Relaxed structures from a DFT study of Hf on Al's site paired with one Al vacancy in Al3Hf (I4/mmm)

They can include metastable forms and reference structures, such as a clean host or a free molecule. Learned potentials proposed many of the starting structures, and made any amorphous part.

A periodic cell (Al79Hf28), relaxed in r2SCAN:
107
Lattice="-11.7659 0 0 0 11.7659 0 5.883 -5.883 -13.2842" pbc="T T T"
Al -0.001 -3.922 -13.277
Al 3.92 -3.922 -13.277
Hf -5.878 -1.964 -13.273
Hf -1.967 -1.965 -13.27
Hf -5.878 5.886 -13.273
Hf -1.967 5.887 -13.27
Al -3.922 -3.922 -13.245
Al -5.884 -3.922 -11.054
Al 1.965 -3.922 -11.07
Al -0.003 -1.969 -11.058
Al 3.923 -1.96 -11.069
Al -5.883 0 -11.074
Al -1.965 -0.002 -11.065
Al 1.963 0.002 -11.09
Al -3.925 1.961 -11.077
Al 0.003 1.961 -11.092
Al 3.919 1.961 -11.091
Al -5.883 3.922 -11.074
Al -1.965 3.925 -11.065
Al 1.963 3.92 -11.09
Al -0.003 5.891 -11.058
Al 3.923 5.882 -11.07
Al -1.962 -3.922 -11.046
Al -3.919 -1.966 -11.043
Al -3.919 5.888 -11.043
Al 1.961 -1.961 -8.863
Hf -3.923 0.003 -8.853
Hf 0.003 0.008 -8.868
Hf 3.92 0.005 -8.87
Al -5.882 1.961 -8.869
Al -1.964 1.961 -8.861
Al 1.963 1.961 -8.885
Hf -3.923 3.919 -8.853
Hf 0.003 3.914 -8.868
Hf 3.92 3.917 -8.87
Al 1.961 5.883 -8.863
Al -5.878 -1.957 -8.835
Al -5.878 5.879 -8.836
Hf -7.834 7.844 -8.847
Hf -3.906 7.844 -8.783
Hf -0.007 7.844 -8.836
Al -1.957 -1.956 -8.749
Al -1.957 5.878 -8.747
Al -7.865 -1.948 -6.657
Al 0.015 -1.935 -6.659
Al -5.889 0.015 -6.654
Al -1.952 0.027 -6.651
Al 1.958 0.006 -6.655
Al -7.856 1.961 -6.656
Al -3.931 1.961 -6.651
Al 0.019 1.961 -6.651
Al -5.89 3.907 -6.654
Al -1.952 3.896 -6.651
Al 1.958 3.916 -6.655
Al -7.865 5.87 -6.657
Al 0.016 5.857 -6.659
Al 1.948 7.844 -6.666
Al -3.919 -1.918 -6.62
Al -3.919 5.84 -6.62
Al -5.893 7.844 -6.626
Al -0.037 7.844 -4.6
Hf -5.963 -1.882 -4.425
Hf -1.887 -1.859 -4.443
Al -7.878 0.024 -4.431
Al -3.933 0.014 -4.434
Al 0.034 0.033 -4.425
Hf -9.798 1.961 -4.426
Hf -5.899 1.961 -4.428
Hf -1.959 1.961 -4.428
Al -7.878 3.898 -4.431
Al -3.933 3.908 -4.435
Al 0.034 3.889 -4.425
Hf -5.963 5.804 -4.425
Hf -1.888 5.782 -4.443
Hf 1.956 5.89 -4.431
Al -7.849 7.844 -4.43
Hf -3.918 7.844 -4.433
Hf 1.956 9.798 -4.431
Al -1.92 7.844 -2.257
Al -9.805 0.014 -2.2
Al -5.897 0.022 -2.202
Al -1.952 0.028 -2.203
Al -7.861 1.961 -2.199
Al -3.927 1.961 -2.206
Al 0.017 1.961 -2.2
Al -9.805 3.908 -2.2
Al -5.897 3.9 -2.202
Al -1.952 3.894 -2.203
Al -3.914 5.843 -2.244
Al -7.864 5.872 -2.203
Al 0.013 5.87 -2.217
Al -9.814 7.844 -2.216
Al -5.916 7.844 -2.235
Al -7.864 9.816 -2.203
Al -3.914 9.845 -2.244
Al 0.013 9.819 -2.217
Hf -3.925 3.926 -0.006
Al -9.808 5.887 -0.001
Al -5.887 5.879 -0.01
Al -1.961 5.878 -0.02
Hf -7.842 7.844 -0.009
Hf -3.921 7.844 -0.049
Hf -0.012 7.844 -0.02
Al -9.808 9.801 -0.002
Al -5.888 9.809 -0.009
Al -1.961 9.81 -0.02
Hf -3.925 11.762 -0.006

A periodic cell (Al79Hf28), relaxed in r2SCAN:
107
Lattice="-11.7659 0 0 0 11.7659 0 5.883 -5.883 -13.2842" pbc="T T T"
Hf -1.963 -5.876 -13.276
Al -3.922 -3.924 -13.269
Hf -5.873 -1.968 -13.267
Al 3.921 3.924 -13.268
Al -5.885 -3.922 -11.059
Al -1.961 -3.921 -11.078
Al 1.969 -3.901 -11.055
Al -3.935 -1.964 -11.083
Al 0.024 -1.957 -11.095
Al 3.92 -1.964 -11.062
Al -5.887 -0.001 -11.075
Al -1.963 0.002 -11.097
Al 1.971 -0.016 -11.07
Al -3.93 1.971 -11.08
Al 0.012 1.963 -11.085
Al 3.917 1.959 -11.08
Al -5.893 3.926 -11.072
Al -1.961 3.923 -11.084
Al 1.968 3.922 -11.077
Al -3.927 5.88 -11.065
Al 0.01 5.881 -11.067
Al 3.917 5.89 -11.064
Al -1.951 -1.953 -9.038
Hf -7.834 -3.91 -8.851
Hf -3.925 0.007 -8.867
Hf -0.011 0.025 -8.863
Hf 3.928 -0.005 -8.872
Al -5.89 1.963 -8.872
Al -1.984 1.999 -8.915
Al 1.981 1.957 -8.861
Hf -7.84 3.929 -8.855
Hf -3.949 3.935 -8.867
Hf 0.021 3.909 -8.868
Al -1.965 5.848 -8.896
Al -5.876 -1.957 -8.836
Al -5.886 5.897 -8.83
Al 1.974 5.891 -8.837
Hf -3.91 7.844 -8.823
Hf -0.015 7.836 -8.845
Al 1.932 -1.955 -8.705
Al -3.859 -1.889 -6.694
Al -5.876 0.01 -6.657
Al -2.046 0.264 -6.715
Al -3.981 2.013 -6.66
Al -1.962 3.891 -6.682
Al -1.938 7.596 -6.713
Al -7.846 -1.959 -6.648
Al 1.951 -0.016 -6.641
Al -7.85 1.942 -6.647
Al 0.041 1.96 -6.627
Al -5.918 3.93 -6.633
Al 1.994 3.909 -6.639
Al -3.942 5.838 -6.6
Al 0.051 5.821 -6.64
Al -7.857 5.912 -6.635
Al -5.863 7.87 -6.6
Al 1.918 7.877 -6.636
Hf -0.287 -1.909 -6.535
Al -7.872 0.012 -4.455
Al -7.862 7.84 -4.455
Hf -3.646 8.08 -4.465
Hf -5.938 -1.899 -4.436
Al -3.706 -0.225 -4.404
Hf -5.849 1.893 -4.428
Hf 1.958 1.947 -4.419
Hf -1.971 1.981 -4.42
Al -7.835 3.92 -4.425
Al -3.948 3.892 -4.42
Al 0.035 3.873 -4.411
Hf -1.902 5.751 -4.421
Hf -5.878 5.892 -4.43
Hf 1.915 5.9 -4.421
Hf 1.94 9.797 -4.42
Al -0.112 -0.083 -4.256
Al -0.205 7.954 -4.335
Al -3.914 5.872 -2.256
Al -5.886 7.86 -2.267
Al -9.798 0.015 -2.212
Al -5.896 0.013 -2.208
Al -1.966 0.066 -2.179
Al -7.84 1.963 -2.221
Al -3.935 1.963 -2.207
Al 0.022 1.977 -2.197
Al -9.786 3.915 -2.212
Al -5.882 3.919 -2.224
Al -1.962 3.895 -2.188
Al 0.022 5.844 -2.195
Al -7.839 5.885 -2.229
Al -9.811 7.833 -2.219
Al -1.919 7.786 -2.156
Al -7.859 9.805 -2.217
Al 0.046 9.804 -2.164
Al -3.949 9.851 -2.174
Hf -3.92 -0.003 -0.005
Hf -0.005 -0.001 -0.002
Al -5.877 1.963 0
Al -1.965 1.969 0.001
Hf -7.841 3.924 -0.015
Hf -3.924 3.928 -0.003
Al -9.806 5.884 -0.005
Al -5.878 5.886 -0.038
Al -1.956 5.873 -0.005
Hf -7.839 7.841 -0.009
Hf -3.918 7.846 -0.034
Hf -0.006 7.844 -0.006
Al -9.799 9.804 -0.013
Al -5.889 9.809 -0.028

A periodic cell (Al79Hf28), relaxed in r2SCAN:
107
Lattice="-11.7659 0 0 0 11.7659 0 5.883 -5.883 -13.2842" pbc="T T T"
Hf 1.958 -5.875 -13.279
Al -3.92 -3.922 -13.272
Al -0.008 -3.922 -13.276
Hf 1.958 -1.969 -13.279
Hf 1.962 1.961 -13.279
Al -5.883 -3.922 -11.071
Al -1.962 -3.922 -11.08
Al 1.953 -3.922 -11.053
Al -0.019 -1.958 -11.061
Al 3.918 -1.96 -11.069
Al -3.91 -1.942 -11.073
Al -5.894 0.004 -11.079
Al -1.956 0.008 -11.082
Al 1.958 -0.006 -11.076
Al -3.927 1.961 -11.087
Al 0.006 1.961 -11.083
Al 3.912 1.961 -11.08
Al -5.894 3.918 -11.079
Al -1.956 3.914 -11.082
Al 1.958 3.928 -11.076
Al -3.91 5.864 -11.073
Al -0.019 5.881 -11.061
Al 3.918 5.883 -11.069
Hf -3.955 -3.922 -8.884
Al -5.898 -1.931 -8.861
Hf -3.932 0.032 -8.877
Hf 0.004 0.009 -8.864
Hf 3.906 0.005 -8.857
Al -5.904 1.961 -8.867
Al -1.952 1.961 -8.876
Al 1.957 1.961 -8.876
Hf -3.931 3.89 -8.877
Hf 0.004 3.914 -8.864
Hf 3.906 3.917 -8.857
Al -5.898 5.853 -8.861
Al 1.96 -1.96 -8.831
Al -1.978 -1.95 -8.844
Al -1.978 5.872 -8.843
Al 1.959 5.882 -8.831
Hf -7.83 7.844 -8.848
Hf -0.017 7.844 -8.843
Al -3.99 -1.833 -6.673
Al -1.953 0.007 -6.658
Al -1.953 3.915 -6.658
Al -3.99 5.756 -6.673
Al -7.823 -1.965 -6.641
Al -0.004 -1.958 -6.625
Al -5.906 0.026 -6.644
Al 1.961 -0.01 -6.639
Al -7.867 1.961 -6.643
Al -3.931 1.961 -6.644
Al 0.015 1.961 -6.646
Al -5.906 3.897 -6.644
Al 1.961 3.932 -6.638
Al -7.823 5.887 -6.641
Al -0.004 5.88 -6.625
Al -5.815 7.844 -6.644
Hf -2.14 7.844 -6.563
Al 1.964 7.844 -6.632
Hf -1.984 -1.917 -4.399
Al -7.832 -0.014 -4.428
Al -3.941 0.019 -4.404
Al 0.024 0.001 -4.443
Hf -9.79 1.961 -4.43
Hf -5.897 1.961 -4.426
Hf -1.958 1.961 -4.437
Al -7.832 3.936 -4.428
Al -3.941 3.903 -4.405
Al 0.024 3.921 -4.443
Hf -1.984 5.839 -4.399
Hf -9.783 5.904 -4.421
Hf -5.83 5.91 -4.427
Al -7.792 7.844 -4.43
Al -0.045 7.844 -4.428
Hf -9.783 9.784 -4.421
Hf -5.83 9.778 -4.428
Al -9.799 -0.006 -2.22
Al -5.886 0.004 -2.212
Al -1.955 0.01 -2.213
Al -7.844 1.961 -2.212
Al -3.927 1.961 -2.21
Al 0.011 1.961 -2.218
Al -9.799 3.928 -2.219
Al -5.886 3.918 -2.212
Al -1.955 3.912 -2.213
Al -7.832 5.886 -2.216
Al -3.924 5.879 -2.201
Al 0.008 5.895 -2.215
Al -9.79 7.844 -2.205
Al -5.862 7.844 -2.209
Al -1.989 7.844 -2.22
Al -7.832 9.802 -2.216
Al -3.924 9.809 -2.201
Al 0.008 9.793 -2.215
Hf -11.761 0.001 -0.002
Hf -7.847 -0.002 -0.007
Al -1.957 1.961 0.001
Hf -11.761 3.921 -0.002
Hf -7.847 3.924 -0.007
Al -9.803 5.887 -0.011
Al -5.879 5.88 -0.02
Al -1.964 5.879 -0.018
Hf -7.835 7.844 -0.006
Hf -0.003 7.844 0
Al -9.803 9.801 -0.011
Al -5.879 9.808 -0.02
Al -1.964 9.809 -0.018

A periodic cell (Al79Hf28), relaxed in r2SCAN:
107
Lattice="-11.7659 0 0 0 11.7659 0 5.883 -5.883 -13.2842" pbc="T T T"
Hf 1.959 -5.879 -13.28
Al 3.92 -3.921 -13.279
Hf 1.959 -1.963 -13.28
Al 3.92 0.001 -13.277
Hf -5.878 1.962 -13.278
Hf 1.956 1.962 -13.273
Al 3.92 3.923 -13.277
Al -5.882 -3.921 -11.067
Al -1.964 -3.921 -11.093
Al 1.966 -3.921 -11.064
Al -3.909 -1.952 -11.072
Al -0.009 -1.957 -11.06
Al 3.919 -1.963 -11.057
Al -5.882 -0.001 -11.073
Al -1.964 0.009 -11.085
Al 1.962 -0.001 -11.066
Al -3.927 1.962 -11.08
Al -0.001 1.962 -11.084
Al 3.927 1.962 -11.08
Al -5.883 3.925 -11.074
Al -1.964 3.915 -11.085
Al 1.962 3.925 -11.066
Al -3.909 5.876 -11.072
Al -0.009 5.881 -11.06
Al 3.919 5.887 -11.057
Hf -3.943 -3.921 -8.873
Al -1.954 -1.963 -8.876
Al -5.898 -1.943 -8.85
Hf -7.84 0.02 -8.861
Hf -3.925 0.017 -8.87
Hf 0.001 0.025 -8.871
Al -5.883 1.962 -8.861
Al -1.965 1.962 -8.87
Al 1.964 1.962 -8.872
Hf -7.84 3.904 -8.861
Hf -3.925 3.907 -8.87
Hf 0.001 3.899 -8.872
Al -1.954 5.887 -8.876
Al 1.979 -1.931 -8.773
Al -5.898 5.867 -8.85
Al 1.979 5.855 -8.772
Hf -7.855 7.845 -8.824
Hf 0.047 7.845 -8.847
Al 0.044 -1.922 -6.657
Al -1.957 -0.018 -6.661
Al -1.957 3.942 -6.661
Al 0.043 5.846 -6.656
Al -7.848 -1.952 -6.647
Al -3.973 -1.907 -6.646
Al -5.898 0.007 -6.643
Al 1.966 -0.002 -6.639
Al -7.845 1.962 -6.64
Al -3.927 1.962 -6.643
Al 0.002 1.962 -6.643
Al -5.897 3.917 -6.643
Al 1.966 3.926 -6.638
Al -3.972 5.832 -6.646
Al -7.848 5.876 -6.646
Al -5.877 7.845 -6.64
Hf -1.953 7.845 -6.617
Al -7.845 7.845 -4.557
Hf 1.969 -1.968 -4.443
Hf -1.968 -1.926 -4.402
Al -7.847 -0.002 -4.428
Al -3.946 0.016 -4.44
Al 0.018 0.011 -4.449
Hf -9.796 1.962 -4.431
Hf -5.897 1.962 -4.427
Hf -1.964 1.962 -4.438
Al -7.847 3.927 -4.428
Al -3.946 3.908 -4.44
Al 0.018 3.913 -4.449
Hf -5.894 5.882 -4.418
Hf -1.968 5.851 -4.402
Hf 1.969 5.892 -4.443
Al -3.92 7.845 -4.37
Al -0.023 7.845 -4.38
Hf -5.894 9.808 -4.417
Al -9.807 0.007 -2.218
Al -5.886 0.005 -2.215
Al -1.965 0.007 -2.216
Al -7.846 1.962 -2.213
Al -3.928 1.962 -2.218
Al 0 1.962 -2.222
Al -9.807 3.917 -2.218
Al -5.887 3.918 -2.215
Al -1.965 3.917 -2.216
Al -7.853 5.883 -2.225
Al -3.933 5.889 -2.206
Al 0.011 5.888 -2.217
Al -9.795 7.845 -2.209
Al -5.9 7.845 -2.212
Al -1.965 7.845 -2.181
Al -7.853 9.807 -2.225
Al -3.933 9.801 -2.206
Al 0.011 9.802 -2.217
Hf -7.844 -0.003 -0.012
Hf -0.003 0.002 -0.001
Al -9.804 1.962 -0.003
Al -5.887 1.962 0.001
Hf -7.844 3.927 -0.012
Hf -0.003 3.922 -0.001
Al -9.805 5.882 0
Al -5.886 5.886 -0.002
Hf -7.85 7.845 -0.011
Al -9.805 9.808 0
Al -5.886 9.804 -0.002
